Relaxed crystal structures

Cu2CoSnSe4 (I-42m), relaxed in PBE:
{"group": "I-42m", "cell": {"a": 5.711, "c": 11.308}, "sites": [["Cu", "4d", 0, 0.5, 0.25], ["Co", "2a", 0, 0, 0], ["Sn", "2b", 0, 0, 0.5], ["Se", "8i", 0.2285, 0.2285, 0.1325]]}

Cu2MnSnSe4 (I-42m), relaxed in PBE:
{"group": "I-42m", "cell": {"a": 5.797, "c": 11.519}, "sites": [["Cu", "4d", 0, 0.5, 0.25], ["Mn", "2a", 0, 0, 0], ["Sn", "2b", 0, 0, 0.5], ["Se", "8i", 0.2423, 0.2423, 0.136]]}

Ag2MnSnSe4 (I-42m), relaxed in PBE:
{"group": "I-42m", "cell": {"a": 5.945, "c": 12.468}, "sites": [["Ag", "4d", 0, 0.5, 0.25], ["Mn", "2a", 0, 0, 0], ["Sn", "2b", 0, 0, 0.5], ["Se", "8i", 0.2447, 0.2447, 0.1198]]}

Ag2MnHfSe4 (I-42m), relaxed in PBE:
{"group": "I-42m", "cell": {"a": 5.964, "c": 12.259}, "sites": [["Ag", "4d", 0, 0.5, 0.25], ["Mn", "2a", 0, 0, 0], ["Hf", "2b", 0, 0, 0.5], ["Se", "8i", 0.25, 0.25, 0.1163]]}

Sc2OSe (P4/mmm), relaxed in PBE:
{"group": "P4/mmm", "cell": {"a": 4.262, "c": 3.79}, "sites": [["O", "1a", 0, 0, 0], ["Sc", "2f", 0, 0.5, 0], ["Se", "1d", 0.5, 0.5, 0.5]]}

Ag2PdTaSe4 (I-42m), relaxed in PBE:
{"group": "I-42m", "cell": {"a": 5.978, "c": 11.767}, "sites": [["Ag", "4d", 0, 0.5, 0.25], ["Pd", "2a", 0, 0, 0], ["Ta", "2b", 0, 0, 0.5], ["Se", "8i", 0.2576, 0.2576, 0.1121]]}

Ag3TaSe4 (I-42m), relaxed in PBE:
{"group": "I-42m", "cell": {"a": 6.08, "c": 11.881}, "sites": [["Ag", "4d", 0, 0.5, 0.25], ["Ag", "2a", 0, 0, 0], ["Ta", "2b", 0, 0, 0.5], ["Se", "8i", 0.2684, 0.2684, 0.1177]]}

CaCu2AlSe4 (I-42m), relaxed in PBE:
{"group": "I-42m", "cell": {"a": 6.32, "c": 9.598}, "sites": [["Cu", "4d", 0, 0.5, 0.25], ["Ca", "2a", 0, 0, 0], ["Al", "2b", 0, 0, 0.5], ["Se", "8i", 0.2818, 0.2818, 0.1452]]}

CaCu2GeSe4 (I-42m), relaxed in PBE:
{"group": "I-42m", "cell": {"a": 6.151, "c": 10.486}, "sites": [["Cu", "4d", 0, 0.5, 0.25], ["Ca", "2a", 0, 0, 0], ["Ge", "2b", 0, 0, 0.5], ["Se", "8i", 0.2812, 0.2812, 0.1424]]}

Cu2MgScSe4 (I-42m), relaxed in PBE:
{"group": "I-42m", "cell": {"a": 5.726, "c": 11.916}, "sites": [["Cu", "4d", 0, 0.5, 0.25], ["Mg", "2a", 0, 0, 0], ["Sc", "2b", 0, 0, 0.5], ["Se", "8i", 0.2502, 0.2502, 0.135]]}

Cu2MgZrSe4 (I-42m), relaxed in PBE:
{"group": "I-42m", "cell": {"a": 5.88, "c": 11.361}, "sites": [["Cu", "4d", 0, 0.5, 0.25], ["Mg", "2a", 0, 0, 0], ["Zr", "2b", 0, 0, 0.5], ["Se", "8i", 0.2524, 0.2524, 0.1345]]}

MgMn2CrSe4 (I222), relaxed in PBE:
{"group": "I222", "cell": {"a": 5.476, "b": 6.005, "c": 12.089}, "sites": [["Mg", "2a", 0, 0, 0], ["Mn", "4j", 0, 0.5, 0.2451], ["Cr", "2c", 0, 0, 0.5], ["Se", "8k", 0.2341, 0.2491, 0.3715]]}

CuMn2SnSe4 (I-42m), relaxed in PBE:
{"group": "I-42m", "cell": {"a": 5.876, "c": 11.805}, "sites": [["Mn", "4d", 0, 0.5, 0.25], ["Cu", "2a", 0, 0, 0], ["Sn", "2b", 0, 0, 0.5], ["Se", "8i", 0.2249, 0.2249, 0.1316]]}

LiMn2SnSe4 (I-42m), relaxed in PBE:
{"group": "I-42m", "cell": {"a": 5.884, "c": 12.116}, "sites": [["Mn", "4d", 0, 0.5, 0.25], ["Li", "2a", 0, 0, 0], ["Sn", "2b", 0, 0, 0.5], ["Se", "8i", 0.2347, 0.2347, 0.1344]]}
